Relaxed point defects in WZr3N6 (Ia-3)

Each is one defect in a periodic cell, named by the atoms that it adds and removes. Nearby atoms may have rearranged, and its site needn't be the most stable one. Unless it was free, the lattice is the bulk crystal's, which may come from another functional.

N in place of one W atom (N49W7Zr24, charge -7), loosely relaxed in r2SCAN:
80
Lattice="0 0 -9.9948 0 9.9948 0 9.9948 0 0" pbc="T T T"
Zr 7.53 0.432 -9.96
Zr 2.541 9.623 -9.975
Zr 4.975 2.49 -9.623
Zr 0.027 7.469 -9.511
N 3.664 1.049 -9.093
N 0.848 3.681 -9.028
N 8.892 1.578 -8.802
N 6.864 3.787 -8.828
N 4.085 4.188 -8.839
N 1.672 6.262 -8.848
N 6.186 6.641 -8.824
N 3.861 8.243 -8.814
N 8.294 8.75 -8.842
N 1.197 8.897 -8.44
N 6.265 1.161 -8.331
N 8.803 6.155 -8.279
Zr 5.429 4.983 -7.585
W 2.624 7.454 -7.564
Zr 4.603 0.021 -7.51
Zr 9.599 0.008 -7.474
W 7.417 2.538 -7.482
W 7.577 7.465 -7.467
Zr 0.479 4.877 -7.445
N 3.868 6.219 -6.781
N 8.732 3.807 -6.582
N 2.398 4.09 -6.645
N 6.216 8.829 -6.644
N 1.043 0.857 -6.346
N 8.243 1.133 -6.167
N 6.107 3.337 -6.242
N 1.181 6.72 -6.17
N 8.825 8.282 -6.19
N 3.339 8.73 -6.168
N 4.074 1.339 -6.07
N 6.655 6.201 -6.146
N 1.371 3.68 -5.86
Zr 9.93 2.358 -5.365
Zr 4.986 7.469 -5.443
Zr 2.523 5.43 -5.083
Zr 2.506 0.38 -5.049
Zr 7.501 4.568 -5.028
Zr 7.447 9.569 -5.049
Zr 4.967 2.373 -4.609
Zr 0.056 7.448 -4.588
N 6.584 1.14 -3.856
N 3.321 3.745 -3.882
N 8.402 6.159 -3.907
N 3.94 6.528 -3.868
N 8.789 3.269 -3.759
N 6.156 8.274 -3.762
N 1.702 8.743 -3.813
N 1.119 1.559 -3.71
N 6.196 3.809 -3.361
N 3.781 1.13 -3.256
N 1.218 6.153 -3.28
N 8.776 8.813 -3.337
W 2.523 2.616 -2.595
Zr 5.398 0.048 -2.457
Zr 0.415 0.061 -2.472
W 7.481 2.581 -2.501
Zr 4.576 5.019 -2.542
Zr 9.562 5.002 -2.539
W 7.485 7.613 -2.513
W 2.378 7.548 -2.434
N 1.159 3.777 -1.81
N 8.732 1.11 -1.683
N 6.212 6.089 -1.659
N 3.819 8.781 -1.658
N 3.79 3.258 -1.297
N 6.14 1.615 -1.206
N 8.252 3.79 -1.198
N 3.355 6.166 -1.199
N 8.901 6.608 -1.195
N 1.149 8.248 -1.219
N 6.706 8.737 -1.158
N 1.512 1.132 -1.038
Zr 4.959 7.378 -0.453
Zr 9.992 2.481 -0.413
Zr 2.454 4.577 -0.002
Zr 7.533 5.457 -0.006

N in place of one W atom (N49W7Zr24, charge -2, atomic moments summing to 0.7 μB), loosely relaxed in r2SCAN:
80
Lattice="0 0 -9.9948 0 9.9948 0 9.9948 0 0" pbc="T T T"
Zr 7.552 0.44 -9.981
Zr 4.976 2.522 -9.616
Zr 9.933 7.484 -9.582
N 3.711 1.009 -9.12
N 1.533 6.187 -8.857
N 6.832 3.816 -8.805
N 6.148 6.688 -8.819
N 3.799 8.159 -8.814
N 8.311 8.786 -8.834
N 8.901 1.669 -8.738
N 4.011 4.127 -8.73
N 1.171 3.367 -8.57
N 8.732 6.173 -8.368
N 1.224 8.858 -8.373
N 6.274 1.199 -8.258
W 7.401 2.554 -7.553
W 2.503 7.62 -7.617
Zr 4.569 0.043 -7.502
N 1.792 3.145 -7.501
Zr 5.385 5.024 -7.546
W 7.408 7.586 -7.474
Zr 9.559 0.007 -7.411
Zr 0.251 5.2 -7.445
N 6.172 8.839 -6.673
N 3.781 6.075 -6.614
N 8.848 3.86 -6.52
N 1.063 0.875 -6.367
N 1.698 3.676 -6.355
N 6.144 3.388 -6.209
N 8.777 8.316 -6.185
N 3.263 8.705 -6.206
N 8.319 1.185 -6.072
N 6.652 6.247 -6.143
N 1.065 6.558 -6.128
N 4.09 1.319 -6.02
Zr 9.92 2.348 -5.381
Zr 4.939 7.421 -5.444
Zr 2.483 0.396 -5.027
Zr 7.54 4.603 -5.028
Zr 2.537 5.431 -5.02
Zr 7.442 9.613 -5.014
Zr 5.004 2.42 -4.627
Zr 9.974 7.476 -4.582
N 3.276 3.762 -3.904
N 8.377 6.208 -3.858
N 3.865 6.569 -3.861
N 6.602 1.192 -3.809
N 6.14 8.293 -3.78
N 1.683 8.77 -3.828
N 1.134 1.652 -3.743
N 8.823 3.296 -3.738
N 6.213 3.852 -3.323
N 1.217 6.158 -3.301
N 8.754 8.866 -3.349
N 3.773 1.187 -3.188
W 2.598 2.521 -2.554
W 7.455 7.591 -2.595
Zr 0.405 0.09 -2.484
W 7.442 2.662 -2.517
Zr 4.556 5.037 -2.527
W 2.346 7.574 -2.487
Zr 5.444 0.059 -2.401
Zr 9.603 4.992 -2.436
N 6.2 6.135 -1.693
N 3.805 8.823 -1.669
N 8.831 1.123 -1.555
N 1.149 3.872 -1.512
N 3.837 3.342 -1.308
N 6.186 1.643 -1.181
N 3.382 6.206 -1.187
N 8.887 6.608 -1.2
N 1.142 8.301 -1.24
N 6.705 8.776 -1.168
N 1.592 1.182 -1.097
N 8.27 3.787 -1.147
Zr 5.002 7.442 -0.491
Zr 0.015 2.437 -0.398
Zr 2.546 4.696 -0.04
Zr 7.491 5.479 -0.045
Zr 2.561 9.63 -0.041

N in place of one W atom (N49W7Zr24, charge -4, atomic moments summing to 0.7 μB), loosely relaxed in r2SCAN:
80
Lattice="0 0 -9.9948 0 9.9948 0 9.9948 0 0" pbc="T T T"
Zr 2.52 4.629 -9.941
Zr 4.978 2.521 -9.606
Zr 9.96 7.504 -9.58
N 3.706 1.01 -9.121
N 1.551 6.249 -8.872
N 6.814 3.828 -8.817
N 6.147 6.692 -8.814
N 3.818 8.177 -8.822
N 8.305 8.785 -8.831
N 8.888 1.67 -8.732
N 3.993 4.081 -8.668
N 1.145 3.431 -8.626
N 8.738 6.193 -8.353
N 1.231 8.889 -8.386
N 6.277 1.207 -8.28
W 7.489 2.554 -7.581
W 2.533 7.611 -7.605
Zr 4.586 0.06 -7.5
Zr 5.384 5 -7.537
Zr 0.32 5.157 -7.468
W 7.435 7.552 -7.522
Zr 9.555 9.971 -7.401
N 1.192 2.995 -7.331
N 3.777 6.117 -6.668
N 6.179 8.837 -6.673
N 8.764 3.888 -6.58
N 1.701 3.795 -6.347
N 0.996 0.639 -6.169
N 6.108 3.402 -6.204
N 1.096 6.639 -6.174
N 8.769 8.315 -6.18
N 3.292 8.71 -6.199
N 8.3 1.214 -6.115
N 6.646 6.235 -6.141
N 4.096 1.307 -5.998
Zr 0.033 2.375 -5.476
Zr 4.94 7.418 -5.445
Zr 7.508 4.588 -5.06
Zr 2.5 5.388 -5.102
Zr 7.427 9.613 -5.053
Zr 2.533 0.341 -4.96
Zr 5.025 2.428 -4.633
Zr 0.054 7.541 -4.595
N 3.3 3.757 -3.901
N 8.354 6.23 -3.853
N 3.858 6.558 -3.867
N 6.628 1.187 -3.822
N 8.849 3.301 -3.784
N 6.157 8.289 -3.785
N 1.676 8.761 -3.791
N 1.167 1.705 -3.718
N 6.227 3.841 -3.317
N 1.214 6.149 -3.35
N 8.77 8.869 -3.325
N 3.799 1.201 -3.151
W 2.612 2.541 -2.58
W 7.521 7.561 -2.646
Zr 0.424 0.114 -2.47
W 7.498 2.648 -2.539
Zr 4.556 5.033 -2.524
Zr 9.624 4.992 -2.467
Zr 5.472 0.051 -2.404
W 2.397 7.51 -2.428
N 6.195 6.114 -1.665
N 3.809 8.817 -1.697
N 8.819 1.141 -1.579
N 1.157 3.881 -1.525
N 3.834 3.375 -1.283
N 6.187 1.657 -1.196
N 8.287 3.797 -1.172
N 3.346 6.212 -1.185
N 8.893 6.613 -1.211
N 1.153 8.288 -1.237
N 1.577 1.181 -1.066
N 6.679 8.788 -1.139
Zr 5.024 7.464 -0.497
Zr 0.042 2.48 -0.375
Zr 7.534 0.453 0
Zr 7.496 5.475 -0.045
Zr 2.56 9.634 -0.029

N in place of one W atom (N49W7Zr24, charge -6, atomic moments summing to 0.7 μB), loosely relaxed in r2SCAN:
80
Lattice="0 0 -9.9948 0 9.9948 0 9.9948 0 0" pbc="T T T"
Zr 7.53 0.436 -9.965
Zr 2.539 9.631 -9.987
Zr 4.978 2.493 -9.621
Zr 0.032 7.457 -9.513
N 3.679 1.031 -9.099
N 0.85 3.671 -9.024
N 8.896 1.562 -8.81
N 6.869 3.792 -8.824
N 4.076 4.178 -8.825
N 1.646 6.252 -8.841
N 6.184 6.652 -8.83
N 3.859 8.211 -8.816
N 8.294 8.747 -8.842
N 1.214 8.885 -8.418
N 6.267 1.168 -8.32
N 8.793 6.154 -8.279
Zr 5.426 5.007 -7.587
W 2.631 7.499 -7.58
Zr 4.604 0.029 -7.502
Zr 9.603 0.012 -7.476
W 7.392 2.553 -7.48
Zr 0.42 4.892 -7.489
W 7.57 7.494 -7.482
N 3.855 6.207 -6.754
N 8.74 3.809 -6.567
N 2.364 4.039 -6.628
N 6.211 8.831 -6.643
N 1.048 0.881 -6.355
N 8.252 1.138 -6.158
N 6.098 3.344 -6.25
N 1.159 6.624 -6.161
N 8.826 8.29 -6.193
N 3.312 8.731 -6.181
N 4.07 1.343 -6.07
N 6.651 6.205 -6.144
N 1.377 3.694 -5.862
Zr 9.896 2.326 -5.366
Zr 4.992 7.456 -5.448
Zr 2.547 5.454 -5.052
Zr 2.503 0.384 -5.04
Zr 7.492 4.582 -5.016
Zr 7.445 9.572 -5.047
Zr 4.979 2.366 -4.597
Zr 0.063 7.448 -4.605
N 3.322 3.746 -3.887
N 8.415 6.167 -3.908
N 3.947 6.528 -3.861
N 6.586 1.135 -3.849
N 8.796 3.277 -3.756
N 6.161 8.269 -3.763
N 1.703 8.743 -3.815
N 1.124 1.565 -3.721
N 6.201 3.807 -3.371
N 3.781 1.13 -3.259
N 1.222 6.152 -3.285
N 8.779 8.816 -3.338
W 2.527 2.625 -2.586
Zr 0.423 0.062 -2.48
W 7.505 2.571 -2.497
Zr 4.594 5.006 -2.54
Zr 9.565 5.012 -2.531
W 7.492 7.623 -2.531
Zr 5.396 0.052 -2.448
W 2.375 7.541 -2.425
N 1.163 3.778 -1.807
N 8.731 1.114 -1.699
N 6.217 6.085 -1.658
N 3.815 8.785 -1.651
N 3.797 3.264 -1.297
N 6.143 1.618 -1.199
N 8.255 3.79 -1.198
N 3.357 6.168 -1.202
N 8.91 6.604 -1.19
N 1.149 8.252 -1.219
N 6.715 8.739 -1.163
N 1.514 1.132 -1.041
Zr 4.975 7.377 -0.476
Zr 9.988 2.478 -0.409
Zr 2.453 4.584 0.001
Zr 7.534 5.463 -0.019

Zr in place of one N atom (N47W8Zr25, charge +3), loosely relaxed in r2SCAN:
80
Lattice="0 0 -9.9948 0 9.9948 0 9.9948 0 0" pbc="T T T"
Zr 2.531 4.504 -9.99
Zr 2.503 9.615 -9.861
Zr 4.972 2.471 -9.57
Zr 9.86 7.576 -9.644
N 3.658 8.049 -8.957
N 1.541 6.169 -8.908
N 8.389 8.881 -8.884
N 1.127 3.405 -8.763
N 6.652 3.835 -8.781
N 6.055 6.786 -8.768
N 8.921 1.712 -8.743
N 3.772 0.918 -8.619
Zr 5.476 9.008 -8.547
N 6.368 1.11 -8.381
N 8.726 6.188 -8.373
N 1.217 8.82 -8.28
N 3.786 3.74 -8.244
W 2.33 7.327 -7.732
W 7.449 2.575 -7.601
Zr 9.584 0.033 -7.472
Zr 0.255 5.032 -7.48
Zr 5.253 5.119 -7.54
W 2.236 2.677 -7.377
W 7.542 7.382 -7.331
Zr 4.892 0.961 -6.785
N 1.319 1.186 -6.606
N 8.729 3.842 -6.612
N 3.767 6.343 -6.611
N 6.325 8.974 -6.583
N 1.089 6.588 -6.278
N 6.03 3.047 -6.19
N 6.633 6.18 -6.155
N 8.866 8.314 -6.206
N 1.595 3.828 -6.114
N 8.459 1.166 -6.05
N 3.798 9.303 -6.01
Zr 4.924 7.706 -5.354
Zr 9.898 2.495 -5.334
Zr 7.402 4.48 -5.037
Zr 2.504 5.507 -4.974
Zr 2.457 0.364 -4.876
Zr 7.568 9.617 -4.942
Zr 0.04 7.508 -4.623
Zr 4.897 2.633 -4.385
N 8.255 6.176 -3.921
N 1.519 8.828 -3.921
N 6.647 1.229 -3.787
N 8.824 3.429 -3.791
N 3.298 3.87 -3.837
N 3.804 6.715 -3.764
N 1.122 1.712 -3.687
N 6.143 8.388 -3.646
N 1.147 6.151 -3.421
N 3.758 1.199 -3.304
N 6.177 3.886 -3.335
N 8.776 8.781 -3.264
W 7.563 7.329 -2.699
W 7.436 2.422 -2.514
Zr 4.522 4.978 -2.531
Zr 9.584 4.951 -2.501
Zr 5.346 0.014 -2.396
W 2.375 2.44 -2.434
W 2.447 7.449 -2.437
Zr 0.402 9.961 -2.45
N 3.665 8.804 -1.779
N 8.825 1.22 -1.7
N 6.2 6.152 -1.685
N 1.218 3.866 -1.636
N 8.788 6.689 -1.264
N 6.217 1.818 -1.208
N 3.878 3.361 -1.167
N 3.123 6.143 -1.222
N 1.113 8.389 -1.188
N 1.7 1.24 -1.071
N 8.391 3.854 -1.09
N 6.126 9.079 -0.655
Zr 4.865 7.343 -0.627
Zr 9.944 2.578 -0.396
Zr 7.44 5.453 -0.059
Zr 7.644 0.49 -0.048

Zr in place of one N atom (N47W8Zr25, charge +5), loosely relaxed in r2SCAN:
80
Lattice="0 0 -9.9948 0 9.9948 0 9.9948 0 0" pbc="T T T"
Zr 2.549 4.551 -9.962
Zr 2.477 9.62 -9.973
Zr 7.603 5.435 -9.846
Zr 0.022 7.555 -9.599
N 3.773 8.166 -8.935
N 8.939 1.609 -8.797
N 1.076 3.429 -8.849
N 1.658 6.204 -8.833
N 8.425 8.797 -8.822
N 6.227 6.922 -8.702
N 6.627 3.798 -8.619
N 3.818 3.937 -8.451
N 3.367 1.093 -8.306
N 6.345 1.06 -8.337
N 1.246 8.839 -8.321
N 8.829 6.215 -8.232
Zr 4.759 9.508 -7.769
Zr 4.932 2.442 -7.674
W 7.829 2.423 -7.569
W 2.125 2.46 -7.532
Zr 0.388 5.039 -7.48
Zr 5.388 5.289 -7.505
W 2.426 7.394 -7.516
W 7.58 7.506 -7.459
Zr 9.648 9.904 -7.454
N 8.731 3.854 -6.623
N 3.75 6.197 -6.6
N 1.206 1.149 -6.542
N 6.287 8.866 -6.521
N 3.478 8.819 -6.263
N 8.368 1.248 -6.155
N 1.575 3.773 -6.15
N 1.129 6.661 -6.228
N 5.863 3.462 -6.073
N 6.683 6.246 -6.121
N 8.909 8.428 -6.148
Zr 0.018 2.518 -5.316
Zr 4.989 7.56 -5.342
Zr 2.502 0.221 -4.979
Zr 7.384 4.602 -4.992
Zr 2.446 5.4 -4.992
Zr 7.513 9.606 -5.037
Zr 0.038 7.482 -4.575
Zr 4.997 2.561 -4.399
N 6.743 1.222 -3.852
N 3.29 3.773 -3.851
N 1.551 8.792 -3.876
N 1.18 1.644 -3.76
N 8.804 3.395 -3.764
N 8.235 6.255 -3.791
N 3.784 6.704 -3.783
N 3.894 0.946 -3.683
N 6.201 8.304 -3.741
N 1.128 6.102 -3.406
N 8.813 8.894 -3.268
N 6.154 3.801 -3.171
W 7.635 2.365 -2.643
Zr 4.466 5.058 -2.6
W 7.654 7.691 -2.573
Zr 0.503 0.049 -2.469
W 2.317 2.643 -2.476
Zr 9.471 5.095 -2.471
Zr 5.358 9.95 -2.521
W 2.543 7.505 -2.426
N 8.819 1.159 -1.661
N 1.135 3.85 -1.734
N 3.753 8.803 -1.679
N 6.166 1.493 -1.285
N 3.768 3.329 -1.301
N 3.124 6.205 -1.225
N 8.753 6.654 -1.165
N 1.155 8.425 -1.171
N 1.717 1.268 -1.112
N 8.245 3.771 -1.056
N 6.602 8.64 -1.117
N 5.791 5.45 -0.963
Zr 5.67 3.279 -0.505
Zr 9.942 2.544 -0.444
Zr 4.983 7.35 -0.435
Zr 7.464 0.324 -0.02

Zr in place of one N atom (N47W8Zr25, charge +7), loosely relaxed in r2SCAN:
80
Lattice="0 0 -9.9948 0 9.9948 0 9.9948 0 0" pbc="T T T"
Zr 5.028 2.498 -9.771
Zr 9.865 7.543 -9.673
N 1.518 6.129 -8.92
N 3.651 8.046 -8.938
N 8.833 1.719 -8.808
N 0.968 3.431 -8.834
N 6.557 3.801 -8.758
N 8.391 8.81 -8.835
N 3.613 1.033 -8.654
N 6.103 6.838 -8.716
N 8.721 6.128 -8.405
N 1.21 8.78 -8.283
N 6.242 1.122 -8.172
N 3.739 3.583 -8.038
Zr 5.032 9.235 -7.981
W 2.278 7.305 -7.754
W 7.666 2.501 -7.643
W 2.062 2.647 -7.595
Zr 0.225 5.061 -7.451
W 7.461 7.319 -7.484
Zr 5.26 5.03 -7.415
Zr 9.573 9.886 -7.434
Zr 4.724 1.782 -6.965
N 1.289 1.151 -6.63
N 8.658 3.851 -6.584
N 3.775 6.406 -6.6
N 6.431 8.754 -6.589
N 1.092 6.561 -6.259
N 8.342 1.236 -6.162
N 1.564 3.778 -6.195
N 6.629 6.163 -6.133
N 8.922 8.4 -6.149
N 4.192 9.834 -6.062
N 5.816 3.352 -6.034
Zr 9.901 2.469 -5.397
Zr 5.036 7.64 -5.322
Zr 7.401 4.586 -4.953
Zr 2.512 5.468 -5
Zr 7.55 9.608 -4.969
Zr 2.476 0.31 -4.91
Zr 9.983 7.486 -4.621
Zr 5.078 2.595 -4.182
N 1.584 8.809 -3.962
N 6.688 1.205 -3.756
N 1.133 1.699 -3.797
N 8.818 3.317 -3.763
N 3.307 3.82 -3.825
N 8.283 6.187 -3.836
N 3.819 6.734 -3.768
N 6.189 8.321 -3.735
N 1.209 6.162 -3.376
N 3.723 1.178 -3.265
N 8.776 8.791 -3.257
N 6.24 3.849 -3.181
W 2.395 2.435 -2.633
W 7.561 7.491 -2.573
W 7.627 2.453 -2.539
Zr 4.559 5.047 -2.461
Zr 9.573 5.025 -2.467
W 2.503 7.409 -2.493
Zr 0.435 9.934 -2.46
Zr 5.401 9.946 -2.435
N 3.74 8.838 -1.669
N 8.803 1.11 -1.65
N 1.189 3.869 -1.64
N 6.154 6.083 -1.585
N 6.142 1.532 -1.16
N 3.897 3.495 -1.15
N 3.193 6.206 -1.191
N 8.806 6.581 -1.224
N 1.109 8.404 -1.207
N 1.676 1.246 -1.15
N 8.329 3.762 -1.144
N 6.588 8.748 -1.087
Zr 9.973 2.502 -0.505
Zr 4.977 7.455 -0.535
Zr 7.539 0.334 -0.082
Zr 2.445 4.536 -0.135
Zr 7.434 5.353 -0.041
Zr 2.488 9.613 -0.001

Zr in place of one N atom (N47W8Zr25, charge -1), loosely relaxed in r2SCAN:
80
Lattice="0 0 -9.9948 0 9.9948 0 9.9948 0 0" pbc="T T T"
Zr 7.459 0.364 -9.977
Zr 2.54 4.586 -9.893
Zr 4.993 2.474 -9.779
Zr 9.978 7.497 -9.595
N 1.045 3.453 -8.892
N 1.572 6.199 -8.854
N 3.707 8.042 -8.908
N 8.411 8.799 -8.85
N 8.92 1.621 -8.837
N 6.185 6.811 -8.773
N 6.539 3.735 -8.738
N 3.419 1.159 -8.604
N 6.262 1.082 -8.328
N 3.745 3.836 -8.338
N 8.757 6.154 -8.315
N 1.225 8.867 -8.347
Zr 4.769 9.556 -7.78
W 7.756 2.474 -7.65
W 2.136 2.42 -7.591
Zr 0.392 5.047 -7.49
Zr 5.342 5.172 -7.48
W 7.496 7.395 -7.502
W 2.457 7.571 -7.53
Zr 9.584 9.912 -7.472
Zr 4.854 2.323 -7.159
N 8.696 3.855 -6.657
N 1.241 1.096 -6.58
N 3.77 6.172 -6.59
N 6.265 8.837 -6.563
N 8.323 1.247 -6.204
N 1.548 3.751 -6.166
N 1.111 6.59 -6.192
N 8.898 8.42 -6.166
N 3.388 8.785 -6.223
N 6.709 6.27 -6.139
N 5.832 3.686 -5.942
Zr 9.972 2.518 -5.353
Zr 4.949 7.52 -5.349
Zr 7.483 9.592 -5.051
Zr 2.6 0.36 -4.97
Zr 2.488 5.396 -5.009
Zr 7.431 4.612 -4.945
Zr 0.067 7.503 -4.605
Zr 5.033 2.572 -4.305
N 1.639 8.805 -3.882
N 6.764 1.214 -3.82
N 1.174 1.641 -3.791
N 8.858 3.393 -3.797
N 3.312 3.786 -3.818
N 8.33 6.247 -3.842
N 3.861 6.612 -3.781
N 6.183 8.333 -3.769
N 3.839 1.062 -3.439
N 1.201 6.141 -3.358
N 8.816 8.859 -3.287
N 6.265 3.868 -3.186
W 7.614 7.632 -2.555
Zr 5.427 0.002 -2.502
Zr 0.494 0.053 -2.508
W 7.547 2.445 -2.505
W 2.409 2.632 -2.487
Zr 4.578 5.06 -2.477
Zr 9.538 5.063 -2.507
W 2.488 7.482 -2.406
N 1.184 3.85 -1.753
N 8.833 1.143 -1.66
N 3.806 8.827 -1.723
N 6.159 6.073 -1.528
N 6.193 1.655 -1.275
N 3.8 3.341 -1.243
N 3.261 6.209 -1.183
N 8.818 6.648 -1.187
N 1.174 8.345 -1.203
N 6.711 8.76 -1.187
N 1.702 1.224 -1.127
N 8.382 3.801 -1.11
Zr 0 2.534 -0.48
Zr 5.027 7.526 -0.489
Zr 7.464 5.381 -0.029
Zr 2.533 9.608 -0.009

Zr in place of one N atom (N47W8Zr25, charge +4, atomic moments summing to 0.6 μB), loosely relaxed in r2SCAN:
80
Lattice="0 0 -9.9948 0 9.9948 0 9.9948 0 0" pbc="T T T"
Zr 7.462 0.321 -9.99
Zr 2.558 4.54 -9.936
Zr 2.494 9.642 -9.94
Zr 7.607 5.451 -9.844
Zr 0.029 7.554 -9.594
N 1.051 3.432 -8.86
N 3.781 8.182 -8.909
N 8.928 1.611 -8.807
N 1.655 6.203 -8.827
N 8.432 8.791 -8.818
N 6.58 3.789 -8.671
N 6.232 6.894 -8.706
N 3.334 1.096 -8.388
N 6.36 1.023 -8.318
N 3.713 3.959 -8.327
N 1.248 8.84 -8.32
N 8.828 6.214 -8.231
Zr 4.925 2.43 -7.697
Zr 4.734 9.556 -7.715
W 7.803 2.405 -7.566
W 2.148 2.504 -7.558
Zr 0.382 5.044 -7.467
Zr 5.37 5.258 -7.5
W 2.435 7.4 -7.517
W 7.564 7.499 -7.457
Zr 9.656 9.911 -7.45
N 1.227 1.154 -6.554
N 8.725 3.856 -6.632
N 3.75 6.199 -6.59
N 6.288 8.844 -6.519
N 8.378 1.244 -6.155
N 1.127 6.669 -6.224
N 3.46 8.81 -6.227
N 5.898 3.455 -6.1
N 1.574 3.787 -6.148
N 6.682 6.235 -6.123
N 8.913 8.429 -6.147
Zr 0.036 2.511 -5.34
Zr 4.982 7.546 -5.339
Zr 2.521 0.259 -4.971
Zr 7.383 4.587 -5.009
Zr 2.438 5.41 -4.987
Zr 7.507 9.595 -5.042
Zr 0.043 7.491 -4.57
Zr 4.992 2.537 -4.425
N 6.729 1.206 -3.861
N 3.293 3.776 -3.857
N 1.563 8.802 -3.878
N 1.174 1.652 -3.765
N 8.811 3.389 -3.778
N 8.235 6.25 -3.792
N 3.781 6.706 -3.779
N 6.197 8.306 -3.741
N 3.856 0.989 -3.587
N 1.123 6.101 -3.404
N 8.814 8.885 -3.264
N 6.146 3.783 -3.174
W 7.656 2.346 -2.666
Zr 4.46 5.068 -2.607
W 7.649 7.678 -2.575
Zr 0.51 0.05 -2.475
W 2.343 2.633 -2.476
Zr 9.473 5.086 -2.481
Zr 5.364 9.949 -2.511
W 2.537 7.52 -2.397
N 8.822 1.155 -1.681
N 1.142 3.841 -1.742
N 3.756 8.804 -1.662
N 6.178 1.473 -1.283
N 3.787 3.334 -1.276
N 3.126 6.2 -1.216
N 8.767 6.647 -1.164
N 1.157 8.416 -1.174
N 1.701 1.263 -1.115
N 8.227 3.761 -1.071
N 6.605 8.633 -1.114
N 5.834 5.51 -1.032
Zr 5.745 3.306 -0.598
Zr 9.949 2.54 -0.451
Zr 4.987 7.358 -0.426

Zr in place of one N atom (N47W8Zr25, charge +6, atomic moments summing to 0.7 μB), loosely relaxed in r2SCAN:
80
Lattice="0 0 -9.9948 0 9.9948 0 9.9948 0 0" pbc="T T T"
Zr 2.486 9.618 -9.993
Zr 2.546 4.555 -9.949
Zr 7.597 5.452 -9.83
Zr 0.025 7.546 -9.601
N 3.76 8.147 -8.91
N 8.929 1.615 -8.791
N 1.044 3.406 -8.836
N 1.628 6.201 -8.829
N 8.414 8.791 -8.807
N 6.524 3.795 -8.721
N 6.21 6.913 -8.698
N 6.375 1.027 -8.289
N 3.641 3.952 -8.277
N 1.248 8.833 -8.305
N 3.387 1.115 -8.227
N 8.811 6.22 -8.226
Zr 4.968 2.462 -7.793
Zr 4.754 9.501 -7.743
W 2.134 2.561 -7.555
W 7.816 2.378 -7.531
Zr 0.364 5.077 -7.455
Zr 5.359 5.298 -7.495
W 2.419 7.43 -7.535
W 7.575 7.542 -7.489
Zr 9.665 9.916 -7.442
N 1.204 1.18 -6.565
N 8.713 3.854 -6.629
N 3.74 6.19 -6.569
N 6.286 8.847 -6.513
N 3.465 8.806 -6.264
N 1.119 6.645 -6.212
N 8.913 8.427 -6.151
N 8.381 1.239 -6.143
N 5.892 3.368 -6.121
N 1.578 3.784 -6.141
N 6.644 6.218 -6.116
Zr 0.042 2.514 -5.317
Zr 4.987 7.545 -5.336
Zr 2.479 0.219 -5.003
Zr 7.398 4.604 -5.021
Zr 2.454 5.416 -4.99
Zr 7.516 9.573 -5.024
Zr 0.032 7.484 -4.574
Zr 5.017 2.552 -4.396
N 6.76 1.2 -3.867
N 3.31 3.773 -3.853
N 1.546 8.802 -3.881
N 1.197 1.661 -3.752
N 8.818 3.388 -3.771
N 8.247 6.234 -3.794
N 3.773 6.73 -3.767
N 3.916 0.927 -3.745
N 6.208 8.285 -3.736
N 1.146 6.137 -3.354
N 8.815 8.874 -3.255
N 6.161 3.755 -3.131
W 7.668 2.332 -2.691
Zr 4.464 5.09 -2.604
W 7.65 7.671 -2.561
Zr 0.512 0.047 -2.47
W 2.326 2.653 -2.461
Zr 9.465 5.092 -2.458
Zr 5.342 9.921 -2.525
W 2.509 7.47 -2.431
N 8.826 1.145 -1.659
N 1.148 3.858 -1.714
N 3.747 8.81 -1.653
N 6.162 1.454 -1.292
N 3.795 3.357 -1.266
N 3.129 6.201 -1.207
N 8.769 6.645 -1.156
N 1.151 8.444 -1.156
N 1.742 1.276 -1.114
N 8.253 3.772 -1.058
N 5.858 5.556 -1.072
N 6.616 8.643 -1.113
Zr 5.789 3.326 -0.693
Zr 9.919 2.535 -0.454
Zr 4.99 7.374 -0.445
Zr 7.461 0.324 -0.025

Zr in place of one W atom (N48W7Zr25, charge -2), loosely relaxed in r2SCAN:
80
Lattice="0 0 -9.9948 0 9.9948 0 9.9948 0 0" pbc="T T T"
Zr 7.509 0.426 -9.982
Zr 7.504 5.426 -9.988
Zr 2.536 9.577 -9.985
Zr 5.005 2.498 -9.599
Zr 0.014 7.503 -9.566
N 3.488 1.15 -8.938
N 8.862 1.643 -8.779
N 1.06 3.48 -8.84
N 6.703 3.791 -8.841
N 1.654 6.235 -8.84
N 6.157 6.662 -8.797
N 3.845 8.289 -8.788
N 8.34 8.783 -8.839
N 3.846 3.936 -8.481
N 1.217 8.858 -8.351
N 6.241 1.153 -8.341
N 8.773 6.16 -8.343
Zr 9.579 0.008 -7.461
Zr 2.499 2.499 -7.494
W 7.494 2.497 -7.499
Zr 0.393 5.002 -7.496
Zr 5.415 4.986 -7.53
W 2.501 7.494 -7.5
W 7.496 7.496 -7.497
Zr 4.604 9.987 -7.497
N 6.221 8.827 -6.652
N 8.757 3.841 -6.647
N 3.782 6.128 -6.642
N 1.154 1.055 -6.512
N 8.294 1.201 -6.15
N 3.939 1.512 -6.152
N 6.132 3.35 -6.215
N 6.654 6.205 -6.154
N 1.152 6.692 -6.203
N 8.836 8.324 -6.196
N 3.345 8.753 -6.153
N 1.514 3.841 -6.057
Zr 9.986 2.491 -5.395
Zr 4.984 7.48 -5.426
Zr 2.502 0.394 -4.992
Zr 7.486 4.567 -5.013
Zr 2.466 5.412 -5.008
Zr 7.491 9.563 -5.006
Zr 4.989 2.461 -4.581
Zr 0.01 7.5 -4.568
N 3.352 3.778 -3.864
N 8.335 6.209 -3.853
N 6.666 1.196 -3.839
N 1.155 1.651 -3.757
N 8.831 3.341 -3.774
N 3.841 6.65 -3.788
N 6.144 8.328 -3.783
N 1.655 8.771 -3.832
N 3.794 1.15 -3.298
N 6.207 3.837 -3.343
N 1.199 6.154 -3.33
N 8.781 8.847 -3.336
Zr 0.428 0.012 -2.488
Zr 5.428 0.007 -2.494
W 2.498 2.497 -2.502
W 7.498 2.496 -2.5
Zr 4.572 4.98 -2.511
Zr 9.566 4.986 -2.503
W 2.498 7.493 -2.497
W 7.496 7.495 -2.501
N 8.787 1.155 -1.655
N 1.206 3.841 -1.703
N 6.213 6.141 -1.664
N 3.801 8.833 -1.667
N 6.163 1.649 -1.222
N 3.844 3.343 -1.24
N 8.327 3.796 -1.16
N 3.344 6.214 -1.165
N 8.85 6.659 -1.216
N 1.159 8.336 -1.21
N 1.646 1.213 -1.134
N 6.661 8.777 -1.146
Zr 0.012 2.532 -0.416
Zr 4.99 7.486 -0.431
Zr 2.495 4.595 -0.006
